Relaxed structures from a DFT study of these cases:
- atomic S on the Si-terminated tetragonal MoSi2(112) surface; 1.2 S atoms/nm²
- subsurface interstitial S under the Si-terminated tetragonal MoSi2(112) surface; 1.2 S atoms/nm²
- inward diffusion of S at the Si-terminated tetragonal MoSi2(112) surface; 1.2 S atoms/nm²
- outward diffusion of S at the Si-terminated tetragonal MoSi2(112) surface; 1.2 S atoms/nm²
- the transition state for diffusion of S into the Si-terminated tetragonal MoSi2(112) surface; 1.2 S atoms/nm²

They can include metastable forms, forms that only their symmetry keeps from distorting, and reference structures, such as a clean host or a free molecule. Many lattices were held, and may come from another functional. Learned potentials proposed many of the starting structures, and made any amorphous part.

A slab (20 Mo, 1 S and 48 Si atoms), relaxed in rev-vdW-DF2 with the first 20 atoms held:
69
Lattice="9.0932 0 0 -4.5466 9.0856 0 0 0 24" pbc="T T F"
Si 2.273 3.452 5.5
Si 6.82 3.452 5.5
Si -2.273 7.995 5.5
Si 2.273 7.995 5.5
Si 0 2.289 6.172
Si 4.546 2.289 6.172
Si 0 6.832 6.172
Si 4.546 6.832 6.172
Mo 2.273 1.168 6.82
Mo 6.82 1.168 6.82
Mo -2.273 5.711 6.82
Mo 2.273 5.711 6.82
Si 0 0.047 7.468
Si 4.546 0.047 7.468
Si 0 4.59 7.468
Si 4.546 4.59 7.468
Si 2.273 3.426 8.141
Si 6.82 3.426 8.141
Si -2.273 7.969 8.141
Si 2.273 7.969 8.141
Mo 0.004 2.291 8.817
Mo 4.55 2.292 8.824
Mo -0.011 6.842 8.839
Mo 4.553 6.834 8.831
Si 2.289 1.164 9.426
Si 6.814 1.164 9.406
Si -2.276 5.699 9.418
Si 2.27 5.704 9.42
Si -4.461 9.07 9.934
Si 4.538 0.006 10.112
Si 4.556 4.524 10.104
Si -0.011 4.592 10.092
Mo 2.264 7.966 10.747
Mo 2.288 3.413 10.784
Mo 6.815 3.417 10.784
Mo -2.261 7.949 10.824
Si 0.033 2.484 11.373
Si 4.511 6.696 11.366
Si 4.507 2.334 11.451
Si 0.039 6.819 11.468
S 8.687 0.342 12.09
Si 2.361 1.137 12.144
Si 6.657 1.25 12.125
Si -2.265 5.657 12.144
Si 2.293 5.678 12.129
Mo 0.062 9.084 12.742
Mo 0.021 4.539 12.764
Mo 4.566 4.572 12.766
Si 2.275 3.404 13.425
Si 6.862 3.393 13.413
Si -1.966 7.9 13.393
Si 2.208 7.857 13.431
Mo 4.734 7.701 13.707
Si 4.575 2.268 14.22
Si 0.057 6.783 14.314
Si 0.028 2.432 14.428
Mo 2.257 1.063 14.678
Mo 6.848 1.079 14.697
Mo -2.263 5.635 14.705
Mo 2.359 5.689 14.69
Si 4.595 4.493 15.326
Si 4.521 0.085 15.378
Si 0.072 4.59 15.436
Si -0.038 0.272 15.677
Si -2.551 7.878 15.92
Si 2.561 3.263 16.015
Si 6.985 3.32 15.981
Si 4.391 6.763 16.082
Si 1.848 7.887 16.122
